Relaxed structures: Pd on InGaAs2(110)

The contact is strained to fit the semiconductor's face, in one or more orientations, and the learned potential PET-MAD chose the terminations. DFT then relaxed each cell, with the semiconductor's middle held.

A periodic cell with two interfaces (As52Ga28In25Pd85), relaxed in r2SCAN:
190
Lattice="8.3083 0 0 0 11.8402 0 0.7529 5.4853 38.2166" pbc="T T T"
As 2.077 1.363 1.038
As 6.231 1.363 1.038
Ga 4.154 5.92 1.038
Ga 8.308 5.92 1.038
As 2.077 7.283 1.038
As 6.231 7.283 1.038
Ga 4.154 11.84 1.038
Ga 8.308 11.84 1.038
In 2.077 2.96 3.116
In 6.231 2.96 3.116
As 4.154 4.557 3.116
As 8.308 4.557 3.116
In 2.077 8.88 3.116
In 6.231 8.88 3.116
As 4.154 10.478 3.116
As 8.308 10.478 3.116
As 2.077 1.363 5.193
As 6.231 1.363 5.193
Ga 4.154 5.92 5.193
Ga 8.308 5.92 5.193
As 2.077 7.283 5.193
As 6.231 7.283 5.193
Ga 4.154 11.84 5.193
Ga 8.308 11.84 5.193
In 2.068 2.984 7.207
In 6.199 3.031 7.151
As 4.204 10.437 7.153
As 4.117 4.605 7.291
As 8.297 4.574 7.289
In 6.323 8.888 7.27
As 8.345 10.523 7.286
In 2.08 8.854 7.374
As 2.201 13.03 9.154
As 6.464 1.505 9.333
Ga 4.376 11.688 9.255
Ga 4.031 5.752 9.543
As 5.539 7.725 9.536
Ga 8.43 11.62 9.574
Ga 8.074 5.353 9.683
As 2.107 8.309 9.994
Pd 7.976 7.754 10.154
As 6.364 3.654 10.612
In 2.067 3.15 10.82
Pd 1.902 5.974 10.834
Pd 4.244 9.503 10.819
Pd 6.088 11.637 11.161
Pd 0.818 10.114 11.474
Pd 4.266 4.49 11.694
Pd 5.842 6.978 11.931
In 3.176 11.765 11.936
Ga 6.792 9.329 11.991
Pd 8.358 4.257 12.173
Pd 6.252 2.389 12.726
Pd 0.279 7.474 12.853
As 4.122 8.39 13.101
In 7.816 12.107 13.177
Pd 2.691 2.323 13.311
As 2.323 4.964 13.3
As 6.399 5.353 13.609
As 1.789 9.212 13.731
Pd 5.193 10.598 13.716
As 4.742 13.077 14.235
Pd 1.867 11.688 14.264
Pd 4.706 3.883 14.419
Pd 7.739 9.59 14.419
Pd 8.474 2.455 14.577
Pd 8.523 5.426 14.701
Pd 2.616 6.997 14.77
Pd 5.56 7.924 14.992
Pd 2.26 3.953 15.61
Pd 1.894 9.588 16.134
Pd 3.968 11.7 16.076
Pd 8.042 11.796 16.091
Pd 6.147 5.507 16.195
Pd 6.119 13.855 16.164
In 8.24 7.588 16.256
Ga 6.026 10.07 16.306
Ga 1.812 13.374 16.368
Ga 8.105 3.821 16.684
As 3.832 7.691 16.807
As 4.324 3.785 16.872
Pd 6.035 7.766 17.966
Pd 4 9.746 18.048
Pd 8.043 9.725 17.976
Pd 1.879 11.597 18.054
Pd 6.036 11.741 18.069
Pd 3.899 13.612 18.097
Pd 8.181 13.629 18.14
Pd 1.914 3.774 18.229
Pd 8.165 5.763 18.223
Pd 1.861 7.703 18.198
Pd 4 5.748 18.262
Pd 6.181 3.772 18.398
Pd 8.067 7.818 20.033
Pd 1.859 9.725 20.01
Pd 6.028 9.731 20.026
Pd 3.951 11.628 20.018
Pd 8.099 11.599 19.996
Pd 1.891 13.558 20.045
Pd 3.984 3.734 20.09
Pd 8.257 3.75 20.115
Pd 1.881 5.785 20.117
Pd 6.096 5.888 20.111
Pd 3.998 7.818 20.078
Pd 6.047 13.526 20.054
Pd 6.195 3.727 21.862
Pd 3.972 5.807 21.931
Pd 1.845 7.829 21.933
Pd 1.829 11.615 21.925
Pd 3.954 13.571 21.944
Pd 8.111 13.563 21.892
Pd 8.134 5.761 21.958
Pd 8.049 9.745 21.988
Pd 3.949 9.753 22.009
Pd 6.015 11.656 22.004
Pd 1.989 3.759 22.055
Pd 6.025 7.792 22.055
As 4.232 3.787 23.176
Ga 1.776 5.927 23.473
Ga 1.767 13.467 23.565
Pd 8.339 3.525 23.898
Pd 6.161 5.545 23.928
Pd 3.828 7.669 23.883
Pd 8.119 7.784 23.928
Pd 1.801 9.761 23.866
Pd 3.811 11.733 23.909
Pd 8.111 11.761 23.928
Pd 5.963 13.669 24.044
Pd 6 9.859 24.058
As 5.961 7.64 25.044
Ga 3.775 9.734 25.322
Pd 4.513 3.861 25.631
Pd 8.763 5.616 25.616
As 4.065 13.276 25.695
Ga 8.046 13.422 25.744
As 6.929 4.028 25.835
In 8.245 9.846 25.842
Pd 1.978 7.888 25.986
Pd 6.195 11.802 26.223
Pd 1.936 14.573 26.151
As 2.734 5.287 26.519
Pd 5.688 9.147 27.04
Pd 6.316 6.221 27.117
Pd 3.019 9.843 27.649
As 8.812 6.972 27.76
Pd 5.017 13.73 27.875
As 0.987 11.121 28.028
In 3.88 7.349 28.17
As 4.814 11.269 28.315
Pd 8.265 13.444 28.259
Pd 1.034 4.611 28.373
Pd 4.199 4.623 28.459
In 6.835 15.773 28.821
In 2.514 14.264 28.888
In 6.867 8.234 29.208
Pd 7.078 10.87 29.189
Pd 1.143 9.119 29.573
Pd 5.09 14.664 30.499
As 7.231 13.043 30.681
Ga 0.736 5.375 30.766
As 2.642 7.052 30.771
Ga 4.649 5.391 30.861
Ga 0.829 11.255 30.922
Ga 5.162 11.543 30.991
As 2.912 12.689 30.977
As 6.826 6.614 31.172
In 2.83 8.445 33.024
In 6.984 8.445 33.024
As 0.753 10.043 33.024
As 4.907 10.043 33.024
In 2.83 14.365 33.024
In 6.984 14.365 33.024
As 0.753 15.963 33.024
As 4.907 15.963 33.024
Ga 0.753 5.485 35.101
Ga 4.907 5.485 35.101
As 2.83 6.848 35.101
As 6.984 6.848 35.101
Ga 0.753 11.405 35.101
Ga 4.907 11.405 35.101
As 2.83 12.768 35.101
As 6.984 12.768 35.101
In 2.83 8.445 37.178
In 6.984 8.445 37.178
As 0.753 10.043 37.178
As 4.907 10.043 37.178
In 2.83 14.365 37.178
In 6.984 14.365 37.178
As 0.753 15.963 37.178
As 4.907 15.963 37.178

A periodic cell with two interfaces (As51Ga27In24Pd92), relaxed in r2SCAN:
194
Lattice="8.3083 0 0 0 11.8402 0 -0.379 3.5577 38.8914" pbc="T T T"
As 2.077 1.363 1.038
As 6.231 1.363 1.038
Ga 0 5.92 1.038
Ga 4.154 5.92 1.038
As 2.077 7.283 1.038
As 6.231 7.283 1.038
Ga 0 11.84 1.038
Ga 4.154 11.84 1.038
In 2.077 2.96 3.116
In 6.231 2.96 3.116
As 0 4.557 3.116
As 4.154 4.557 3.116
In 2.077 8.88 3.116
In 6.231 8.88 3.116
As 0 10.477 3.116
As 4.154 10.477 3.116
As 2.077 1.363 5.193
As 6.231 1.363 5.193
Ga 0 5.92 5.193
Ga 4.154 5.92 5.193
As 2.077 7.283 5.193
As 6.231 7.283 5.193
Ga 0 11.84 5.193
Ga 4.154 11.84 5.193
As 4.178 4.544 7.246
As -0.007 4.575 7.199
As -0.011 10.4 7.224
As 4.168 10.367 7.19
In 6.251 2.938 7.311
In 2.072 2.997 7.26
In 2.066 8.792 7.364
In 6.251 8.759 7.385
Ga 4.053 11.938 8.981
Ga 0.063 6.048 9.158
Ga 4.175 5.884 9.32
Ga -0.081 11.665 9.319
As 1.915 1.352 9.371
As 6.282 1.385 9.453
As 2.147 7.335 9.586
As 6.249 7.261 9.589
As 0.121 4.335 10.862
Pd 4.225 1.358 11.048
As 4.035 3.969 11.073
As -0.052 9.91 11.146
Pd 6.433 3.052 11.302
Pd 1.794 2.711 11.492
Pd 1.892 11.622 11.517
Pd 6.225 8.551 11.708
Pd 2.098 8.754 11.664
In 4.462 10.597 11.813
Pd 5.414 5.812 12.026
Pd 2.337 5.895 12.157
In 8.007 12.734 12.647
As 4.046 7.723 12.888
In 0.112 7.317 13.015
Pd 7.823 4.661 13.122
Ga 2.969 13.06 13.351
Pd 5.488 1.478 13.503
Pd 3.827 3.799 13.525
Pd 0.158 10.04 13.586
Pd 5.794 10.085 14.062
Pd 2.815 10.572 14.084
Pd 1.222 2.645 14.389
Ga 5.963 6.09 14.416
Ga 1.887 5.123 14.466
As 7.061 2.832 14.925
Pd 4.285 8.15 15.278
Pd 7.326 12.155 15.262
Pd 7.326 7.977 15.397
Pd 8.016 4.992 15.746
As 1.749 8.523 15.694
In 4.551 12.051 15.668
Ga 1.479 12.149 15.769
As 4.16 4.246 15.999
Pd 2.638 6.223 16.609
Pd 0.202 10.151 16.724
Pd 2.868 2.268 16.758
Pd 5.562 6.144 16.822
Pd 5.799 10.038 16.811
Pd 0.129 2.305 16.933
Pd 5.662 2.393 16.866
Pd 3.003 10.228 16.904
As 0.167 6.306 17.63
Pd 1.49 4.271 18.242
Pd 4.281 8.167 18.226
Pd 7.052 12.114 18.214
Pd 7.052 8.132 18.254
Pd 1.556 8.221 18.257
Pd 1.522 12.148 18.279
Pd 4.324 12.183 18.344
Pd 4.22 4.254 18.411
Pd 7.031 4.285 18.359
Pd 5.664 10.15 19.581
Pd 0.116 10.17 19.633
Pd 0.111 2.279 19.67
Pd 2.876 2.273 19.676
Pd 5.66 2.296 19.732
Pd 2.877 6.229 19.697
Pd 5.626 6.216 19.714
Pd 2.913 10.191 19.683
Pd 0.119 6.198 19.931
Pd 4.251 8.189 21.032
Pd 1.491 12.154 21.044
Pd 7.039 12.168 21.029
Pd 1.504 4.195 21.079
Pd 1.51 8.246 21.077
Pd 7.03 8.21 21.076
Pd 4.261 12.197 21.126
Pd 4.257 4.233 21.175
Pd 7.029 4.206 21.17
Pd 5.639 10.198 22.27
Pd 0.102 10.184 22.441
Pd 0.095 2.232 22.514
Pd 2.868 2.254 22.487
Pd 0.097 6.245 22.538
Pd 2.869 6.22 22.49
Pd 5.644 6.207 22.471
Pd 2.882 10.239 22.468
Pd 5.622 2.27 22.58
Pd 1.5 4.254 23.787
Pd 4.239 8.187 23.808
Pd 1.498 8.271 23.799
Pd 1.418 12.072 23.832
Pd 7.02 4.197 23.931
Pd 7.014 8.228 23.93
Pd 6.995 12.12 23.875
Pd 4.269 4.256 24.1
Pd 4.232 12.28 24.136
As 5.468 10.178 24.589
Ga 5.78 6.262 24.95
Pd 0.303 6.197 25.247
Pd 2.542 14.111 25.213
Ga 5.491 2.399 25.318
Pd -0.022 10.122 25.506
Pd 2.977 10.16 25.453
Pd 3.205 6.331 25.588
Pd 8.053 14.003 25.61
As 1.212 4.136 26.25
As 1.679 8.138 26.162
Ga 1.48 12.078 26.288
Pd 5.418 8.448 26.374
Pd 5.977 11.677 26.43
Pd 6.801 4.662 26.603
Pd 3.804 3.974 26.949
Pd 3.716 12.891 27.321
Pd 7.88 7.554 27.414
As 7.161 9.956 27.812
In 4.766 6.212 27.941
Pd 1.321 9.887 27.979
Pd 5.955 2.581 28.1
Pd 4.04 10.233 28.091
Pd -0.266 12.444 28.108
Pd 1.524 4.5 28.723
As 3.475 2.813 29.166
Pd 7.037 5.359 29.217
Pd 5.891 8.31 29.154
As -0.242 2.828 29.277
In 2.081 12.137 29.337
In 5.567 12.101 29.293
As 3.383 8.355 29.51
In 0.947 7.113 29.637
Pd 7.177 7.267 31.301
As 1.708 5.003 31.448
As 5.938 4.965 31.454
Ga 3.814 3.656 31.59
Ga 7.921 9.553 31.561
As 1.691 10.892 31.629
As 5.786 10.864 31.593
Ga 7.963 3.578 31.673
Ga 3.712 9.453 31.665
In 1.698 6.518 33.699
In 5.852 6.518 33.699
As 3.775 8.115 33.699
As 7.929 8.115 33.699
In 1.698 12.438 33.699
In 5.852 12.438 33.699
As 3.775 14.035 33.699
As 7.929 14.035 33.699
Ga 3.775 3.558 35.776
Ga 7.929 3.558 35.776
As 1.698 4.92 35.776
As 5.852 4.92 35.776
Ga 3.775 9.478 35.776
Ga 7.929 9.478 35.776
As 1.698 10.84 35.776
As 5.852 10.84 35.776
In 1.698 6.518 37.853
In 5.852 6.518 37.853
As 3.775 8.115 37.853
As 7.929 8.115 37.853
In 1.698 12.438 37.853
In 5.852 12.438 37.853
As 3.775 14.035 37.853
As 7.929 14.035 37.853

A periodic cell with two interfaces (As52Ga29In24Pd80), relaxed in r2SCAN:
185
Lattice="8.3083 0 0 0 11.8402 0 -3.4256 0.5565 37.4484" pbc="T T T"
As 2.077 1.363 1.038
As 6.231 1.363 1.038
Ga 0 5.92 1.038
Ga 4.154 5.92 1.038
As 2.077 7.283 1.038
As 6.231 7.283 1.038
Ga 0 11.84 1.038
Ga 4.154 11.84 1.038
In 2.077 2.96 3.116
In 6.231 2.96 3.116
As 0 4.557 3.116
As 4.154 4.557 3.116
In 2.077 8.88 3.116
In 6.231 8.88 3.116
As 0 10.477 3.116
As 4.154 10.477 3.116
As 2.077 1.363 5.193
As 6.231 1.363 5.193
Ga 0 5.92 5.193
Ga 4.154 5.92 5.193
As 2.077 7.283 5.193
As 6.231 7.283 5.193
Ga 0 11.84 5.193
Ga 4.154 11.84 5.193
As 0.003 4.424 7.094
As 4.062 4.528 7.216
As 4.171 10.458 7.223
In 6.167 2.957 7.304
In 2.075 8.862 7.267
In 6.294 8.888 7.346
As 0.056 10.504 7.263
In 2.077 2.758 7.487
Ga 3.882 0.21 9.1
Ga 0.123 5.751 9.123
Ga 4.092 5.905 9.254
As 6.245 7.165 9.413
As 2.049 7.306 9.387
Ga 0.544 11.479 9.541
As 5.604 2.186 9.798
Pd 2.054 1.656 9.93
As 6.294 11.444 10.015
As 0.76 3.717 10.591
Pd 2.53 10.722 10.757
Pd -0.591 1.543 10.868
Pd 6.751 4.103 11.427
Pd 1.223 8.294 11.449
As 4.366 4.732 11.454
As 5.637 8.073 11.691
Pd 5.41 10.602 12.191
In 3.393 0.863 12.27
Pd 2.555 3.406 12.362
In 1.244 5.82 12.45
Pd 0.197 10.729 12.482
As 6.829 0.68 12.968
In 3.145 9.322 12.978
Ga -0.667 8.396 13.089
Pd 4.184 6.582 13.179
Pd 0.808 1.521 13.421
As 6.38 5.382 13.525
Pd 6.641 2.932 14.07
Pd 1.46 7.737 14.321
Ga 3.916 2.953 14.436
Pd 4.931 0.571 14.504
Ga 5.614 9.798 14.621
As 1.386 11.206 14.679
Pd 2.336 4.929 14.767
Pd 6.707 7.175 15.234
As 0.642 3.227 15.262
Pd -0.324 9.568 15.425
Pd 5.051 4.916 15.561
Pd 2.372 1.364 15.734
Pd 3.369 10.284 15.676
In 3.921 7.526 15.782
Ga 0.681 6.353 16.193
Ga 5.87 2.541 16.372
As -1.374 11.625 16.509
Pd -0.838 4.513 16.988
Pd 5.606 9.508 17.135
Pd -0.039 1.854 17.209
Pd 3.651 3.146 17.237
Pd 1.812 8.428 17.165
Pd 1.03 11.11 17.222
Pd 4.648 0.458 17.278
Pd 2.795 5.699 17.344
As 6.48 7.081 17.83
Pd 5.187 5.105 18.58
Pd 4.185 7.727 18.642
Pd -0.445 9.042 18.614
Pd 3.272 10.347 18.634
Pd 2.349 1.181 18.671
Pd 1.36 3.765 18.658
Pd 0.458 6.397 18.667
Pd 6.023 2.468 18.766
Pd -1.365 11.644 18.852
Pd 3.714 3.148 20.043
Pd 1.893 8.392 20.006
Pd 4.581 0.482 20.126
Pd 0.033 1.794 20.102
Pd -0.886 4.419 20.057
Pd 2.838 5.752 20.077
Pd 5.512 9.695 20.095
Pd 0.994 11.03 20.066
Pd -1.822 7.059 20.222
Pd 1.417 3.786 21.434
Pd 0.552 6.412 21.436
Pd -0.428 9.085 21.355
Pd 2.287 1.136 21.507
Pd 6.001 2.444 21.459
Pd 5.138 5.08 21.492
Pd 4.184 7.719 21.472
Pd 3.237 10.339 21.484
Pd -1.394 11.676 21.554
Pd 3.652 3.099 22.783
Pd -0.866 4.463 22.83
Pd 0.013 1.793 22.899
Pd 2.903 5.751 22.949
Pd 1.86 8.403 22.857
Pd 4.56 0.416 22.955
Pd 5.559 9.657 23.012
Pd 0.921 11.04 23.029
Pd -1.695 7.07 23.066
As -0.414 9.081 23.756
Ga 0.731 6.221 23.92
Ga 4.275 7.587 23.949
Ga 3.209 10.417 24.048
Ga -1.564 11.868 24.104
Pd 5.859 2.467 24.173
Pd 1.435 3.769 24.324
Pd 2.342 1.078 24.483
Pd 5.154 5.17 24.483
As 3.679 3.204 25.241
As -0.858 3.941 25.185
Pd 2.368 8.127 25.491
Pd -0.31 1.57 25.663
Pd -0.342 7.595 25.725
Pd 5.345 10.279 25.706
Pd -0.057 10.479 25.728
Pd 2.872 5.499 26.213
Pd 4.716 1.153 26.297
Pd 5.095 7.422 26.321
Pd 2.662 10.789 26.493
Pd -1.49 5.454 26.989
In 1.782 1.303 27.194
Pd 0.687 3.775 27.168
As 0.856 6.191 27.557
In -1.479 9.034 27.748
Pd -1.274 11.891 27.747
In -2.007 2.837 27.779
Pd 3.385 3.259 27.928
In 3.292 8.619 27.895
As 4.632 5.391 28.01
As 4.657 11.215 28.024
As 0.871 10.662 28.34
As 2.83 2.057 30.028
Ga 0.7 6.52 30.116
As -1.387 7.883 30.143
Ga 0.794 0.553 30.205
As -1.356 1.868 30.168
Ga 4.883 6.472 30.249
Ga 4.812 0.594 30.275
As 2.817 7.797 30.278
In -1.349 3.517 32.256
In 2.806 3.517 32.256
As 0.728 5.114 32.256
As 4.883 5.114 32.256
In -1.349 9.437 32.256
In 2.806 9.437 32.256
As 0.728 11.034 32.256
As 4.883 11.034 32.256
Ga 0.728 0.557 34.333
Ga 4.883 0.557 34.333
As -1.349 1.919 34.333
As 2.806 1.919 34.333
Ga 0.728 6.477 34.333
Ga 4.883 6.477 34.333
As -1.349 7.839 34.333
As 2.806 7.839 34.333
In -1.349 3.517 36.41
In 2.806 3.517 36.41
As 0.728 5.114 36.41
As 4.883 5.114 36.41
In -1.349 9.437 36.41
In 2.806 9.437 36.41
As 0.728 11.034 36.41
As 4.883 11.034 36.41

A periodic cell with two interfaces (As52Ga30In25Pd91), relaxed in r2SCAN:
198
Lattice="-8.3083 0 0 -4.1541 -11.8402 0 -2.197 -5.0313 39.73" pbc="T T T"
Ga -12.462 -11.84 1.038
Ga -8.308 -11.84 1.038
As -10.385 -10.477 1.038
As -6.231 -10.477 1.038
Ga -8.308 -5.92 1.038
Ga -4.154 -5.92 1.038
As -6.231 -4.557 1.038
As -2.077 -4.557 1.038
In -10.385 -8.88 3.116
In -6.231 -8.88 3.116
As -8.308 -7.283 3.116
As -4.154 -7.283 3.116
In -6.231 -2.96 3.116
In -2.077 -2.96 3.116
As -8.308 -1.363 3.116
As -4.154 -1.363 3.116
Ga -12.462 -11.84 5.193
Ga -8.308 -11.84 5.193
As -10.385 -10.478 5.193
As -6.231 -10.478 5.193
Ga -8.308 -5.92 5.193
Ga -4.154 -5.92 5.193
As -6.231 -4.557 5.193
As -2.077 -4.557 5.193
As -4.156 -7.318 7.21
As -8.28 -1.445 7.167
As -4.156 -1.444 7.188
In -6.273 -8.863 7.267
In -10.353 -8.843 7.255
As -8.301 -7.227 7.289
In -6.214 -3.069 7.379
In -2.062 -3.027 7.359
Ga -12.404 -11.786 9.078
Ga -8.437 -11.863 9.169
As -6.269 -10.554 9.32
Ga -4.154 -5.997 9.285
As -10.407 -10.382 9.361
Ga -8.242 -5.937 9.446
As -6.147 -4.564 9.579
As -2.044 -4.59 9.552
In -5.34 -8.537 11.037
As -8.306 -1.481 10.959
Pd -2.239 -2.507 11.124
As -4.431 -1.578 11.16
As -8.276 -7.633 11.378
Pd -3.461 -6.834 11.566
Pd -7.285 -10.167 11.679
Pd -4.867 -3.942 11.723
In -10.736 -9.429 11.902
Ga -5.827 -12.086 12.442
In -1.988 -4.723 12.567
As -9.054 -11.666 12.757
Pd -7.617 -5.437 12.821
In -7.014 -2.824 12.887
Pd -11.51 -11.963 12.956
As -5.215 -6.012 13.066
Pd -9.689 -7.307 13.395
Pd -4.741 -9.799 13.531
Pd -6.846 -7.978 13.554
Pd -3.443 -2.759 13.805
Pd -7.277 -10.969 14.416
Pd -5.102 -12.92 14.739
Pd -9.638 -12.701 14.915
Pd -4.08 -7.057 14.914
Pd -5.776 -4.412 14.889
Pd -9.061 -4.105 14.894
Ga -11.625 -11.019 15.325
Ga -7.958 -6.347 15.257
As -10.227 -8.312 15.546
Ga -3.237 -4.617 15.452
As -6.006 -9.136 15.551
Ga -7.315 -2.437 15.608
As -7.325 -13.106 15.718
Pd -10.093 -10.068 17.186
Pd -11.461 -12.439 17.344
Pd -7.356 -10.026 17.34
Pd -4.548 -10.004 17.307
Pd -8.704 -7.629 17.319
Pd -5.959 -7.578 17.33
Pd -10.061 -5.297 17.331
Pd -7.299 -5.212 17.295
Pd -4.553 -5.307 17.405
Pd -5.851 -2.925 17.441
Pd -3.145 -2.949 17.438
Pd -8.7 -12.375 17.54
Pd -5.905 -12.347 17.483
Pd -3.178 -7.652 17.458
Pd -8.758 -2.914 17.477
Pd -11.465 -10.774 19.6
Pd -10.104 -13.164 19.729
Pd -12.846 -13.14 19.71
Pd -8.71 -10.75 19.691
Pd -5.944 -10.752 19.721
Pd -10.071 -8.423 19.664
Pd -7.32 -8.4 19.685
Pd -4.568 -8.414 19.698
Pd -5.942 -6.061 19.677
Pd -3.155 -6.055 19.7
Pd -8.679 -6.038 19.665
Pd -7.314 -3.69 19.689
Pd -4.542 -3.693 19.72
Pd -1.771 -3.692 19.73
Pd -7.31 -13.143 19.784
Pd -11.471 -9.195 21.919
Pd -5.949 -4.446 21.942
Pd -11.49 -13.906 21.982
Pd -8.702 -13.889 22.013
Pd -5.919 -13.895 22.004
Pd -10.072 -11.551 21.973
Pd -7.325 -11.518 22.033
Pd -4.554 -11.504 21.951
Pd -8.675 -9.155 21.994
Pd -5.907 -9.131 22.041
Pd -10.047 -6.825 21.965
Pd -4.523 -6.791 22.046
Pd -8.694 -4.441 21.995
Pd -3.149 -4.427 21.965
Pd -7.294 -6.819 22.056
Ga -3.069 -7.703 23.973
Ga -4.572 -5.056 24
Pd -10.094 -14.723 24.2
Pd -11.511 -12.273 24.203
Pd -10.104 -9.908 24.199
Pd -10.138 -5.282 24.228
Pd -12.884 -14.695 24.292
Pd -7.32 -14.743 24.264
Pd -5.907 -12.263 24.257
Pd -7.268 -9.852 24.275
Pd -7.282 -5.238 24.288
Pd -4.509 -9.883 24.359
Pd -8.701 -12.272 24.477
Pd -8.692 -7.578 24.495
Pd -5.714 -7.418 24.549
Ga -10.425 -13.276 26.136
Pd -3.526 -6.204 26.097
As -7.001 -13.282 26.176
Ga -8.798 -9.661 26.248
As -9.236 -6.179 26.432
Ga -6.072 -5.752 26.486
Pd -7.443 -3.701 26.517
Pd -11.188 -10.807 26.618
Pd -8.78 -15.207 26.669
Pd -12.947 -13.081 26.732
Pd -6.202 -10.705 26.655
In -4.539 -8.661 26.767
Pd -1.865 -3.816 26.752
Pd -7.327 -7.9 27.27
Pd -8.627 -11.919 27.421
Pd -10.225 -8.069 27.894
Pd -4.725 -6.659 28.508
Pd -10.771 -13.38 28.596
As -3.437 -4.368 28.641
Pd -6.043 -4.317 28.84
As -10.739 -10.415 28.946
As -6.995 -10.41 28.922
In -12.71 -15.194 28.956
Pd -4.707 -11.441 29.136
Pd -10.489 -6.062 29.998
In -8.471 -7.834 30.067
Pd -8.924 -11.549 30.194
As -6.34 -6.282 30.348
In -8.987 -14.238 30.396
In -3.731 -8.169 30.39
As -6.521 -12.528 30.558
Pd -6.331 -15.144 30.679
As -11.422 -12.508 30.794
As -12.583 -15.368 32.308
As -8.367 -9.477 32.295
Ga -10.285 -5.288 32.342
Ga -6.365 -10.98 32.484
Ga -10.408 -10.907 32.531
As -4.236 -9.611 32.485
Ga -6.383 -5.012 32.46
As -8.381 -15.608 32.557
In -12.582 -13.911 34.537
In -8.428 -13.911 34.537
As -10.505 -12.314 34.537
As -6.351 -12.314 34.537
In -8.428 -7.991 34.537
In -4.274 -7.991 34.537
As -10.505 -6.394 34.537
As -6.351 -6.394 34.537
As -12.582 -15.509 36.614
As -8.428 -15.509 36.614
Ga -10.505 -10.951 36.614
Ga -6.351 -10.951 36.614
As -8.428 -9.589 36.614
As -4.274 -9.589 36.614
Ga -6.351 -5.031 36.614
Ga -2.197 -5.031 36.614
In -12.582 -13.911 38.692
In -8.428 -13.911 38.692
As -10.505 -12.314 38.692
As -6.351 -12.314 38.692
In -8.428 -7.991 38.692
In -4.274 -7.991 38.692
As -10.505 -6.394 38.692
As -6.351 -6.394 38.692
